Relaxed structures from a DFT study of these cases:
- a 2-atom Ta cluster on bare monoclinic HfO2(-111)
- a single Ta adatom on bare monoclinic HfO2(-111)
- a 3-atom Ta cluster on bare monoclinic HfO2(-111)
- a 4-atom Ta cluster on bare monoclinic HfO2(-111)
- a 5-atom Ta cluster on bare monoclinic HfO2(-111)
- a 6-atom Ta cluster on bare monoclinic HfO2(-111)

They can include metastable forms and reference structures, such as a clean host or a free molecule. Learned potentials proposed many of the starting structures, and made any amorphous part.

A slab (Hf36O72Ta2), relaxed in r2SCAN+rVV10 with the first 36 atoms held:
110
Lattice="11.8704 0 0 -4.9449 11.0328 0 0 0 27.3" pbc="T T F"
O 7.924 3.174 2
O 2.319 6.852 2
O -3.286 10.529 2
O 10.59 0.416 2.448
O 4.985 4.093 2.448
O -0.62 7.771 2.448
O 4.385 0.5 2.553
O -1.22 4.177 2.553
O 5.045 7.855 2.553
O 8.164 0.628 2.949
Hf 9.442 2.306 2.904
O 2.559 4.306 2.949
Hf 3.837 5.984 2.904
O -3.046 7.983 2.949
Hf -1.768 9.662 2.904
O 1.771 1.988 3.136
O 8.036 5.665 3.136
O 2.431 9.343 3.136
Hf 3.79 2.556 3.16
Hf -1.815 6.234 3.16
Hf 4.451 9.911 3.16
Hf 6.25 0.095 3.445
Hf 0.579 0.316 3.425
Hf 0.645 3.772 3.445
Hf 6.844 3.994 3.425
Hf 6.91 7.45 3.445
Hf 1.239 7.671 3.425
O 5.826 2.098 3.943
O 0.221 5.776 3.943
O 6.486 9.454 3.943
O -0.571 2.208 4.154
O 5.695 5.886 4.154
O 0.09 9.564 4.154
O 8.513 3.06 4.492
O 2.908 6.738 4.492
O -2.697 10.416 4.492
O 3.732 2.877 5.132
O -1.87 6.566 5.131
O 4.401 10.247 5.131
O 6.631 0.179 5.505
O 1.028 3.857 5.498
O 7.294 7.535 5.5
O 0.228 0.26 5.734
O 6.492 3.938 5.732
O 0.889 7.619 5.738
Hf 5.487 2.025 6.036
Hf -0.122 5.706 6.034
Hf 6.145 9.381 6.036
O 4.221 0.428 6.244
O -1.387 4.108 6.211
O 4.883 7.781 6.212
Hf -0.287 2.24 6.274
Hf 5.979 5.914 6.277
Hf 0.366 9.597 6.304
Hf 8.539 3.537 6.5
Hf 2.937 7.2 6.481
Hf -2.674 10.886 6.503
O 9.64 1.674 6.568
O 4.029 5.347 6.557
O -1.583 9.027 6.558
Hf 8.378 0.085 6.738
Hf 2.763 3.751 6.742
Hf -2.841 7.427 6.744
O 1.756 1.834 7.046
O 8.021 5.511 7.042
O 2.445 9.187 7.03
O 7.224 1.92 7.278
O 1.615 5.599 7.275
O -3.99 9.275 7.283
O 4.521 2.912 7.637
O -1.09 6.572 7.643
O 5.177 10.245 7.646
O -0.276 2.703 8.284
O 5.988 6.357 8.293
O 0.396 9.976 8.319
O 8.805 3.564 8.627
O 3.202 7.244 8.61
O -2.4 10.924 8.645
O 2.418 3.682 8.823
O -3.195 7.34 8.827
O 3.083 11.021 8.823
Hf 2.112 9.072 9.243
Hf 1.38 1.786 9.347
Hf 7.598 1.99 9.339
Hf 1.989 5.675 9.335
Hf -3.613 9.343 9.338
Hf 7.668 5.447 9.355
O 0.209 0.101 9.647
Hf 4.456 3.227 9.61
Hf -1.148 6.9 9.618
Hf 5.115 10.572 9.625
O 6.482 3.768 9.681
O 0.887 7.463 9.682
O 5.666 1.44 9.768
O 0.077 5.139 9.801
O 6.347 8.813 9.818
Hf -1.206 3.469 9.875
Hf 5.075 7.132 9.887
Hf -0.608 10.874 9.907
O 9.469 1.593 10.212
O 3.86 5.277 10.218
O -1.74 8.92 10.205
O 3.247 1.713 10.298
O -2.34 5.357 10.324
O 3.926 9.017 10.302
O 0.315 2.612 10.778
O 6.594 6.276 10.784
O 1.118 9.97 10.768
Ta 0.644 10.402 12.62
Ta 2.4 9.703 13.813

A slab (Hf36O72Ta2), relaxed in r2SCAN+rVV10 with the first 36 atoms held:
110
Lattice="11.8704 0 0 -4.9449 11.0328 0 0 0 27.3" pbc="T T F"
O 7.924 3.174 2
O 2.319 6.852 2
O -3.286 10.529 2
O 10.59 0.416 2.448
O 4.985 4.093 2.448
O -0.62 7.771 2.448
O 4.385 0.5 2.553
O -1.22 4.177 2.553
O 5.045 7.855 2.553
O 8.164 0.628 2.949
Hf 9.442 2.306 2.904
O 2.559 4.306 2.949
Hf 3.837 5.984 2.904
O -3.046 7.983 2.949
Hf -1.768 9.662 2.904
O 1.771 1.988 3.136
O 8.036 5.665 3.136
O 2.431 9.343 3.136
Hf 3.79 2.556 3.16
Hf -1.815 6.234 3.16
Hf 4.451 9.911 3.16
Hf 6.25 0.095 3.445
Hf 0.579 0.316 3.425
Hf 0.645 3.772 3.445
Hf 6.844 3.994 3.425
Hf 6.91 7.45 3.445
Hf 1.239 7.671 3.425
O 5.826 2.098 3.943
O 0.221 5.776 3.943
O 6.486 9.454 3.943
O -0.571 2.208 4.154
O 5.695 5.886 4.154
O 0.09 9.564 4.154
O 8.513 3.06 4.492
O 2.908 6.738 4.492
O -2.697 10.416 4.492
O 3.726 2.877 5.126
O -1.874 6.56 5.135
O 4.392 10.246 5.134
O 6.635 0.162 5.503
O 1.027 3.853 5.495
O 7.296 7.537 5.503
O 0.232 0.262 5.737
O 6.49 3.947 5.726
O 0.89 7.617 5.73
Hf 5.495 2.021 6.034
Hf -0.126 5.698 6.034
Hf 6.136 9.389 6.047
O 4.227 0.425 6.248
O -1.383 4.107 6.225
O 4.875 7.781 6.206
Hf -0.283 2.236 6.284
Hf 5.98 5.917 6.274
Hf 0.367 9.592 6.268
Hf 8.534 3.534 6.5
Hf 2.939 7.196 6.475
O -1.579 9.021 6.538
Hf -2.672 10.886 6.505
O 9.649 1.678 6.567
O 4.026 5.353 6.551
Hf 2.763 3.751 6.732
Hf -2.84 7.431 6.746
Hf 8.396 0.092 6.774
O 8.022 5.518 7.047
O 1.761 1.831 7.062
O 2.42 9.184 7.051
O 7.231 1.925 7.239
O 1.607 5.585 7.279
O -3.981 9.278 7.302
O 4.505 2.939 7.606
O -1.075 6.585 7.65
O 5.178 10.243 7.644
O -0.286 2.66 8.31
O 5.989 6.364 8.295
O 0.35 9.913 8.324
O 8.811 3.59 8.631
O 3.188 7.225 8.592
O -2.339 10.901 8.633
O 2.419 3.667 8.839
O -3.169 7.345 8.846
O 3.076 11.021 8.863
Hf 2.101 9.042 9.216
Hf 1.987 5.668 9.335
Hf 1.405 1.781 9.381
Hf 7.554 2.059 9.358
Hf 7.673 5.449 9.354
Hf -3.566 9.342 9.356
O 5.582 1.436 9.533
Hf 4.431 3.203 9.586
Hf -1.142 6.882 9.628
O 0.293 0.082 9.718
O 6.433 3.798 9.66
O 0.89 7.46 9.744
Hf 5.228 10.529 9.697
O 0.07 5.129 9.789
O 6.375 8.783 9.838
Hf -1.214 3.455 9.891
Hf 5.073 7.104 9.891
Hf -0.516 10.823 9.868
O 9.435 1.613 10.242
O 3.846 5.288 10.22
O -2.34 5.361 10.344
O -1.703 8.94 10.259
O 3.868 8.972 10.298
O 3.262 1.667 10.362
O 0.32 2.608 10.793
O 6.593 6.264 10.788
O 1.208 10.116 10.807
Ta 8.003 0.095 11.38
Ta 4.418 10.871 13.262

A slab (Hf36O72Ta2, net moment 2 μB), relaxed in PBEsol with the first 36 atoms held:
110
Lattice="11.8704 0 0 -4.9449 11.0328 0 0 0 27.3" pbc="T T F"
O 7.924 3.174 2
O 2.319 6.852 2
O -3.286 10.529 2
O 10.59 0.416 2.448
O 4.985 4.093 2.448
O -0.62 7.771 2.448
O 4.385 0.5 2.553
O -1.22 4.177 2.553
O 5.045 7.855 2.553
O 8.164 0.628 2.949
Hf 9.442 2.306 2.904
O 2.559 4.306 2.949
Hf 3.837 5.984 2.904
O -3.046 7.983 2.949
Hf -1.768 9.662 2.904
O 1.771 1.988 3.136
O 8.036 5.665 3.136
O 2.431 9.343 3.136
Hf 3.79 2.556 3.16
Hf -1.815 6.234 3.16
Hf 4.451 9.911 3.16
Hf 6.25 0.095 3.445
Hf 0.579 0.316 3.425
Hf 0.645 3.772 3.445
Hf 6.844 3.994 3.425
Hf 6.91 7.45 3.445
Hf 1.239 7.671 3.425
O 5.826 2.098 3.943
O 0.221 5.776 3.943
O 6.486 9.454 3.943
O -0.571 2.208 4.154
O 5.695 5.886 4.154
O 0.09 9.564 4.154
O 8.513 3.06 4.492
O 2.908 6.738 4.492
O -2.697 10.416 4.492
O 3.732 2.881 5.135
O -1.879 6.56 5.125
O 4.391 10.245 5.127
O 6.636 0.193 5.499
O 1.029 3.85 5.504
O 7.284 7.512 5.491
O 0.225 0.269 5.725
O 6.489 3.934 5.714
O 0.892 7.618 5.737
Hf 5.474 2.016 6.028
Hf -0.14 5.711 6.04
Hf 6.163 9.368 6.031
O 4.21 0.431 6.219
O -1.387 4.091 6.209
Hf 5.96 5.913 6.249
O 4.879 7.775 6.235
Hf -0.277 2.232 6.27
Hf 0.388 9.611 6.291
Hf 8.545 3.517 6.469
O 4.019 5.341 6.541
Hf 2.92 7.209 6.497
Hf -2.69 10.86 6.519
O 9.639 1.679 6.58
O -1.542 9.036 6.569
Hf 8.37 0.071 6.743
Hf 2.76 3.753 6.748
Hf -2.819 7.479 6.748
O 7.99 5.498 7.024
O 2.433 9.187 7.048
O 1.763 1.826 7.061
O -3.975 9.271 7.224
O 7.229 1.942 7.287
O 1.61 5.593 7.295
O 4.53 2.908 7.646
O -1.115 6.544 7.626
O 5.159 10.258 7.609
O -0.258 2.645 8.307
O 5.941 6.263 8.322
O 0.448 10.131 8.282
O 8.834 3.644 8.638
O 3.244 7.208 8.619
O -2.425 10.918 8.667
O 8.038 0.017 8.844
O 2.424 3.672 8.84
O -3.209 7.309 8.783
Hf 7.682 5.405 9.148
Hf 1.442 1.699 9.326
Hf 7.614 2.028 9.328
Hf 1.992 5.664 9.342
Hf 2.012 9.152 9.371
Hf -3.645 9.319 9.498
O 0.159 0.082 9.629
Hf 4.468 3.253 9.609
O 6.251 8.776 9.634
Hf 5.099 10.547 9.575
O 6.493 3.839 9.7
Hf -1.124 6.851 9.678
O 0.919 7.423 9.67
Hf 5.004 7.164 9.843
O 5.723 1.527 9.859
Hf -1.127 3.352 9.911
O 0.047 5.093 9.858
O -1.409 8.909 9.873
Hf -0.547 10.906 9.889
O 9.46 1.621 10.227
O 3.294 1.733 10.31
O 3.875 5.291 10.262
O 3.899 9.007 10.324
O 9.371 5.397 10.54
O 0.363 2.518 10.798
O 6.761 6.46 10.823
O 0.983 9.989 10.8
Ta 8.532 6.829 11.753
Ta -2.045 8.85 11.794

A slab (Hf36O72Ta2, net moment 2 μB), relaxed in rev-vdW-DF2 with the first 36 atoms held:
110
Lattice="11.8704 0 0 -4.9449 11.0328 0 0 0 27.3" pbc="T T F"
O 7.924 3.174 2
O 2.319 6.852 2
O -3.286 10.529 2
O 10.59 0.416 2.448
O 4.985 4.093 2.448
O -0.62 7.771 2.448
O 4.385 0.5 2.553
O -1.22 4.177 2.553
O 5.045 7.855 2.553
O 8.164 0.628 2.949
Hf 9.442 2.306 2.904
O 2.559 4.306 2.949
Hf 3.837 5.984 2.904
O -3.046 7.983 2.949
Hf -1.768 9.662 2.904
O 1.771 1.988 3.136
O 8.036 5.665 3.136
O 2.431 9.343 3.136
Hf 3.79 2.556 3.16
Hf -1.815 6.234 3.16
Hf 4.451 9.911 3.16
Hf 6.25 0.095 3.445
Hf 0.579 0.316 3.425
Hf 0.645 3.772 3.445
Hf 6.844 3.994 3.425
Hf 6.91 7.45 3.445
Hf 1.239 7.671 3.425
O 5.826 2.098 3.943
O 0.221 5.776 3.943
O 6.486 9.454 3.943
O -0.571 2.208 4.154
O 5.695 5.886 4.154
O 0.09 9.564 4.154
O 8.513 3.06 4.492
O 2.908 6.738 4.492
O -2.697 10.416 4.492
O -1.882 6.564 5.14
O 4.388 10.245 5.141
O 3.728 2.882 5.15
O 6.64 0.194 5.513
O 1.035 3.851 5.519
O 7.289 7.512 5.505
O 0.222 0.268 5.746
O 6.486 3.932 5.734
O 0.888 7.616 5.758
Hf 5.474 2.018 6.05
Hf -0.14 5.714 6.062
Hf 6.164 9.371 6.053
O 4.207 0.43 6.243
O -1.39 4.091 6.227
Hf -0.278 2.234 6.296
Hf 5.96 5.914 6.272
O 4.877 7.775 6.258
Hf 0.389 9.611 6.317
Hf 8.542 3.511 6.487
Hf 2.918 7.204 6.519
Hf -2.693 10.855 6.543
O 9.636 1.673 6.598
O 4.016 5.336 6.558
O -1.542 9.03 6.595
Hf 8.369 0.062 6.771
Hf 2.758 3.744 6.777
Hf -2.822 7.468 6.778
O 1.761 1.822 7.094
O 7.993 5.497 7.054
O 2.433 9.183 7.076
O 7.222 1.935 7.326
O 1.602 5.588 7.334
O -3.981 9.266 7.262
O 4.534 2.903 7.691
O -1.112 6.532 7.67
O 5.165 10.255 7.651
O 0.439 10.121 8.327
O -0.272 2.64 8.354
O 5.932 6.243 8.364
O 8.836 3.635 8.667
O 3.248 7.205 8.656
O -2.422 10.915 8.711
O -3.204 7.303 8.835
O 8.037 0.006 8.888
O 2.421 3.667 8.885
Hf 7.682 5.397 9.195
Hf 1.435 1.701 9.383
Hf 7.61 2.02 9.381
Hf 1.985 5.659 9.394
Hf 2.012 9.15 9.429
Hf -3.642 9.31 9.561
Hf 5.099 10.538 9.633
O 0.158 0.077 9.695
Hf 4.464 3.249 9.669
Hf -1.134 6.847 9.739
O 0.911 7.424 9.72
O 6.251 8.76 9.673
O 6.495 3.833 9.769
O 5.718 1.514 9.907
O 0.045 5.09 9.917
Hf 5 7.15 9.906
Hf -0.553 10.899 9.948
Hf -1.143 3.354 9.977
O -1.422 8.905 9.962
O 9.449 1.615 10.303
O 3.864 5.286 10.338
O 3.286 1.729 10.388
O 3.897 8.996 10.405
O 9.369 5.361 10.603
O 0.361 2.521 10.867
O 6.759 6.442 10.888
O 0.987 9.988 10.868
Ta 8.524 6.784 11.859
Ta -2.079 8.834 11.905

A slab (Hf36O72Ta2, net moment 2 μB), relaxed in PBEsol with the first 36 atoms held:
110
Lattice="11.8704 0 0 -4.9449 11.0328 0 0 0 27.3" pbc="T T F"
O 7.924 3.174 2
O 2.319 6.852 2
O -3.286 10.529 2
O 10.59 0.416 2.448
O 4.985 4.093 2.448
O -0.62 7.771 2.448
O 4.385 0.5 2.553
O -1.22 4.177 2.553
O 5.045 7.855 2.553
O 8.164 0.628 2.949
Hf 9.442 2.306 2.904
O 2.559 4.306 2.949
Hf 3.837 5.984 2.904
O -3.046 7.983 2.949
Hf -1.768 9.662 2.904
O 1.771 1.988 3.136
O 8.036 5.665 3.136
O 2.431 9.343 3.136
Hf 3.79 2.556 3.16
Hf -1.815 6.234 3.16
Hf 4.451 9.911 3.16
Hf 6.25 0.095 3.445
Hf 0.579 0.316 3.425
Hf 0.645 3.772 3.445
Hf 6.844 3.994 3.425
Hf 6.91 7.45 3.445
Hf 1.239 7.671 3.425
O 5.826 2.098 3.943
O 0.221 5.776 3.943
O 6.486 9.454 3.943
O -0.571 2.208 4.154
O 5.695 5.886 4.154
O 0.09 9.564 4.154
O 8.513 3.06 4.492
O 2.908 6.738 4.492
O -2.697 10.416 4.492
O 3.71 2.864 5.133
O -1.855 6.568 5.125
O 4.384 10.255 5.136
O 6.635 0.165 5.501
O 1.03 3.861 5.505
O 7.294 7.538 5.495
O 0.226 0.267 5.723
O 6.487 3.932 5.731
O 0.902 7.628 5.742
Hf 5.477 2.02 6.017
Hf -0.103 5.697 6.037
Hf 6.14 9.374 6.028
O -1.375 4.1 6.219
O 4.882 7.777 6.204
O 4.227 0.42 6.259
Hf -0.294 2.236 6.292
Hf 5.978 5.913 6.281
Hf 0.391 9.599 6.301
Hf 8.54 3.538 6.477
O 4.013 5.347 6.535
Hf 2.934 7.207 6.487
Hf -2.679 10.897 6.487
O 9.635 1.67 6.554
O -1.552 9.027 6.584
Hf -2.83 7.428 6.718
Hf 8.396 0.066 6.785
Hf 2.747 3.772 6.764
O 8.037 5.522 7.006
O 1.721 1.836 7.084
O 2.445 9.208 7.093
O 7.226 1.896 7.242
O -3.957 9.29 7.25
O 1.612 5.608 7.324
O 4.484 2.918 7.611
O -1.107 6.533 7.621
O 5.156 10.234 7.616
O 5.972 6.253 8.288
O -0.38 2.577 8.358
O 0.434 9.988 8.356
O 8.818 3.601 8.593
O 3.254 7.257 8.562
O -2.382 10.908 8.612
O -3.162 7.327 8.82
O 2.355 3.674 8.862
O 8.113 0.004 9.027
Hf 7.509 2.139 9.287
Hf 7.656 5.457 9.335
Hf 2.152 8.989 9.348
Hf -3.545 9.322 9.304
Hf 1.341 1.783 9.4
Hf 2.012 5.742 9.421
O 6.377 8.666 9.499
O 5.596 1.457 9.648
Hf 4.384 3.201 9.577
Hf -1.159 6.857 9.588
O 0.791 7.478 9.555
O 6.418 3.812 9.68
Hf 5.318 10.362 9.652
O 0.076 5.12 9.837
Hf -0.581 10.835 9.829
O 0.313 0.001 9.871
Hf -1.274 3.47 9.941
Hf 5.034 7.029 9.929
O 3.91 5.172 10.151
O -1.697 8.944 10.216
O 3.22 1.654 10.336
O -2.353 5.342 10.343
O 9.111 1.834 10.567
O 0.251 2.58 10.819
O 6.631 6.273 10.794
O 1.066 10.189 10.911
O 2.991 7.59 11.018
Ta 7.772 0.087 11.191
Ta 3.903 9.058 11.821

A slab (Hf36O72Ta2), relaxed in rev-vdW-DF2 with the first 36 atoms held:
110
Lattice="11.8704 0 0 -4.9449 11.0328 0 0 0 27.3" pbc="T T F"
O 7.924 3.174 2
O 2.319 6.852 2
O -3.286 10.529 2
O 10.59 0.416 2.448
O 4.985 4.093 2.448
O -0.62 7.771 2.448
O 4.385 0.5 2.553
O -1.22 4.177 2.553
O 5.045 7.855 2.553
O 8.164 0.628 2.949
Hf 9.442 2.306 2.904
O 2.559 4.306 2.949
Hf 3.837 5.984 2.904
O -3.046 7.983 2.949
Hf -1.768 9.662 2.904
O 1.771 1.988 3.136
O 8.036 5.665 3.136
O 2.431 9.343 3.136
Hf 3.79 2.556 3.16
Hf -1.815 6.234 3.16
Hf 4.451 9.911 3.16
Hf 6.25 0.095 3.445
Hf 0.579 0.316 3.425
Hf 0.645 3.772 3.445
Hf 6.844 3.994 3.425
Hf 6.91 7.45 3.445
Hf 1.239 7.671 3.425
O 5.826 2.098 3.943
O 0.221 5.776 3.943
O 6.486 9.454 3.943
O -0.571 2.208 4.154
O 5.695 5.886 4.154
O 0.09 9.564 4.154
O 8.513 3.06 4.492
O 2.908 6.738 4.492
O -2.697 10.416 4.492
O -1.857 6.597 5.135
O 4.397 10.263 5.135
O 3.721 2.907 5.151
O 6.631 0.193 5.509
O 1.046 3.876 5.516
O 7.309 7.518 5.517
O 0.231 0.281 5.743
O 6.5 3.933 5.747
O 0.867 7.623 5.739
Hf 5.469 2.032 6.04
Hf -0.103 5.711 6.059
Hf 6.118 9.377 6.072
O 4.197 0.43 6.205
O -1.401 4.1 6.158
O 4.878 7.765 6.162
Hf -0.273 2.263 6.283
Hf 5.986 5.909 6.299
Hf 0.372 9.609 6.309
Hf 8.552 3.505 6.511
Hf 2.924 7.221 6.498
Hf -2.69 10.904 6.504
O 9.676 1.674 6.646
O 4.045 5.351 6.602
Hf -2.843 7.42 6.747
O -1.563 9.024 6.663
Hf 8.392 0.069 6.764
Hf 2.746 3.797 6.813
O 2.391 9.203 7.047
O 1.742 1.852 7.109
O 8.079 5.458 7.092
O 7.218 1.923 7.309
O 1.63 5.643 7.336
O -3.996 9.305 7.291
O 4.482 2.876 7.677
O -1.18 6.435 7.664
O 5.139 10.173 7.682
O -0.186 2.925 8.286
O 6.082 6.367 8.299
O 0.413 10.203 8.344
O 3.357 7.355 8.579
O -2.426 10.976 8.655
O 8.932 3.456 8.816
O 3.103 10.998 8.82
O 2.408 3.777 8.93
O -3.175 7.412 8.852
O 0.731 7.625 9.127
Hf 2.099 9.095 9.318
Hf -3.654 9.402 9.341
Hf 1.356 1.834 9.388
Hf 7.527 1.99 9.389
Hf 7.731 5.437 9.368
Hf 2.101 5.903 9.482
Hf 4.424 3.267 9.64
O 6.48 3.797 9.602
Hf -1.161 7.057 9.592
O 0.158 0.155 9.731
O 6.332 8.794 9.753
Hf 5.069 10.495 9.799
O 5.628 1.506 9.91
Hf -1.042 3.793 9.864
Hf -0.622 10.897 9.879
O 0.193 5.382 10.034
Hf 5.146 7.062 9.96
O 3.999 5.249 10.223
O -1.742 9.038 10.274
O 3.2 1.71 10.376
O -2.287 5.479 10.364
O 8.909 1.184 10.809
O 0.2 2.652 10.827
O 6.718 6.246 10.832
O 0.99 10.108 10.944
O 2.549 7.528 10.953
Ta 2.674 10.93 11.712
Ta 3.715 8.75 11.877

A slab (Hf36O72Ta3, net moment 1 μB), relaxed in r2SCAN+rVV10 with the first 36 atoms held:
111
Lattice="11.8704 0 0 -4.9449 11.0328 0 0 0 27.3" pbc="T T F"
O 7.924 3.174 2
O 2.319 6.852 2
O -3.286 10.529 2
O 10.59 0.416 2.448
O 4.985 4.093 2.448
O -0.62 7.771 2.448
O 4.385 0.5 2.553
O -1.22 4.177 2.553
O 5.045 7.855 2.553
O 8.164 0.628 2.949
Hf 9.442 2.306 2.904
O 2.559 4.306 2.949
Hf 3.837 5.984 2.904
O -3.046 7.983 2.949
Hf -1.768 9.662 2.904
O 1.771 1.988 3.136
O 8.036 5.665 3.136
O 2.431 9.343 3.136
Hf 3.79 2.556 3.16
Hf -1.815 6.234 3.16
Hf 4.451 9.911 3.16
Hf 6.25 0.095 3.445
Hf 0.579 0.316 3.425
Hf 0.645 3.772 3.445
Hf 6.844 3.994 3.425
Hf 6.91 7.45 3.445
Hf 1.239 7.671 3.425
O 5.826 2.098 3.943
O 0.221 5.776 3.943
O 6.486 9.454 3.943
O -0.571 2.208 4.154
O 5.695 5.886 4.154
O 0.09 9.564 4.154
O 8.513 3.06 4.492
O 2.908 6.738 4.492
O -2.697 10.416 4.492
O 3.738 2.893 5.132
O -1.869 6.566 5.131
O 4.387 10.252 5.125
O 6.636 0.174 5.5
O 1.035 3.865 5.499
O 7.295 7.526 5.502
O 0.231 0.269 5.736
O 6.49 3.941 5.733
O 0.884 7.613 5.723
Hf 5.508 2.016 6.042
Hf -0.126 5.697 6.032
Hf 6.121 9.398 6.049
O 4.22 0.426 6.212
O -1.4 4.114 6.198
O 4.877 7.769 6.198
Hf 0.358 9.596 6.248
Hf -0.276 2.252 6.283
Hf 5.982 5.912 6.274
Hf 8.525 3.518 6.515
Hf 2.945 7.198 6.472
Hf -2.676 10.893 6.498
O 9.664 1.689 6.589
O 4.034 5.348 6.586
O -1.576 9.017 6.55
Hf 2.765 3.74 6.745
Hf -2.847 7.433 6.733
Hf 8.399 0.113 6.766
O 1.777 1.83 7.049
O 2.397 9.181 7.023
O 8.023 5.509 7.054
O 7.23 1.927 7.284
O 1.623 5.612 7.287
O -3.992 9.277 7.279
O 4.505 2.883 7.635
O -1.089 6.567 7.647
O 5.143 10.215 7.629
O -0.178 2.836 8.256
O 5.995 6.337 8.311
O 0.356 10.006 8.299
O 3.239 7.306 8.631
O -2.34 10.886 8.612
O 8.8 3.591 8.661
O -3.19 7.368 8.824
O 3.057 11.013 8.819
O 2.439 3.695 8.852
Hf 2.072 9.082 9.159
Hf 7.693 5.414 9.33
Hf 2.012 5.7 9.327
Hf -3.624 9.356 9.324
Hf 1.352 1.811 9.371
O 0.257 0.094 9.547
Hf 7.612 1.979 9.492
Hf 4.455 3.196 9.598
O 6.448 3.765 9.628
Hf -1.144 6.96 9.604
O 0.878 7.506 9.616
O 5.639 1.427 9.742
Hf 5.139 10.558 9.728
Hf -1.203 3.607 9.824
O 6.301 8.787 9.843
Hf -0.585 10.834 9.844
O 9.786 1.593 9.854
O 0.128 5.216 9.889
Hf 5.114 7.065 9.917
O 3.864 5.296 10.232
O 3.236 1.659 10.327
O -2.316 5.442 10.295
O -1.74 8.971 10.254
O 3.699 9.079 10.509
O 0.247 2.603 10.801
O 6.619 6.226 10.797
O 1.077 10 10.824
Ta 2.855 10.546 11.809
Ta 9.484 1.505 11.902
Ta 5.167 10.456 12.969

A slab (Hf36O72Ta3, net moment 1 μB), relaxed in r2SCAN+rVV10 with the first 36 atoms held:
111
Lattice="11.8704 0 0 -4.9449 11.0328 0 0 0 27.3" pbc="T T F"
O 7.924 3.174 2
O 2.319 6.852 2
O -3.286 10.529 2
O 10.59 0.416 2.448
O 4.985 4.093 2.448
O -0.62 7.771 2.448
O 4.385 0.5 2.553
O -1.22 4.177 2.553
O 5.045 7.855 2.553
O 8.164 0.628 2.949
Hf 9.442 2.306 2.904
O 2.559 4.306 2.949
Hf 3.837 5.984 2.904
O -3.046 7.983 2.949
Hf -1.768 9.662 2.904
O 1.771 1.988 3.136
O 8.036 5.665 3.136
O 2.431 9.343 3.136
Hf 3.79 2.556 3.16
Hf -1.815 6.234 3.16
Hf 4.451 9.911 3.16
Hf 6.25 0.095 3.445
Hf 0.579 0.316 3.425
Hf 0.645 3.772 3.445
Hf 6.844 3.994 3.425
Hf 6.91 7.45 3.445
Hf 1.239 7.671 3.425
O 5.826 2.098 3.943
O 0.221 5.776 3.943
O 6.486 9.454 3.943
O -0.571 2.208 4.154
O 5.695 5.886 4.154
O 0.09 9.564 4.154
O 8.513 3.06 4.492
O 2.908 6.738 4.492
O -2.697 10.416 4.492
O 3.745 2.892 5.13
O -1.872 6.566 5.135
O 4.383 10.257 5.127
O 6.644 0.189 5.504
O 1.034 3.857 5.495
O 7.289 7.501 5.499
O 0.217 0.28 5.725
O 6.506 3.948 5.729
O 0.885 7.622 5.736
Hf 5.498 2.018 6.03
Hf -0.121 5.702 6.028
Hf 6.134 9.386 6.05
O 4.225 0.434 6.196
O -1.387 4.105 6.195
O 4.876 7.774 6.228
Hf -0.286 2.24 6.281
Hf 5.98 5.912 6.274
Hf 0.376 9.611 6.296
Hf 8.545 3.545 6.5
O 4.021 5.355 6.548
Hf 2.921 7.225 6.489
Hf -2.678 10.879 6.477
O 9.65 1.685 6.61
O -1.556 9.019 6.575
Hf 2.775 3.767 6.722
Hf -2.84 7.447 6.741
Hf 8.389 0.067 6.766
O 1.778 1.834 7.025
O 8.027 5.519 7.096
O 2.401 9.202 7.063
O -3.98 9.283 7.194
O 7.231 1.942 7.295
O 1.599 5.588 7.279
O 4.548 2.925 7.635
O 5.126 10.212 7.629
O -1.074 6.539 7.658
O -0.205 2.765 8.312
O 5.958 6.258 8.319
O 0.357 10.059 8.326
O 8.857 3.587 8.638
O 3.174 7.212 8.59
O -2.303 10.953 8.584
O 2.447 3.686 8.821
O -3.131 7.381 8.831
O 8.008 0.013 8.882
Hf 1.533 1.734 9.255
Hf 7.62 2.027 9.342
Hf 1.974 5.657 9.326
Hf -3.58 9.408 9.341
O 0.116 0.164 9.359
Hf 7.691 5.511 9.373
Hf 1.995 9.16 9.375
Hf 4.514 3.278 9.596
Hf -1.131 6.858 9.624
O 6.304 8.751 9.6
O 0.867 7.439 9.676
Hf 5.067 10.555 9.686
O 5.712 1.511 9.805
O 6.541 3.849 9.771
Hf 4.938 7.116 9.802
Hf -1.2 3.421 9.869
O 0.107 5.081 9.92
Hf -0.566 10.906 9.938
O 3.852 5.305 10.248
O 9.468 1.64 10.252
O 3.341 1.798 10.313
O -2.335 5.344 10.345
O -1.637 8.903 10.323
O 3.88 8.949 10.312
O 6.637 6.53 10.848
O 0.977 10.008 10.811
O 0.286 2.351 10.884
Ta 0.436 0.31 11.507
Ta 6.758 8.664 11.69
Ta -2.833 9.395 12.046
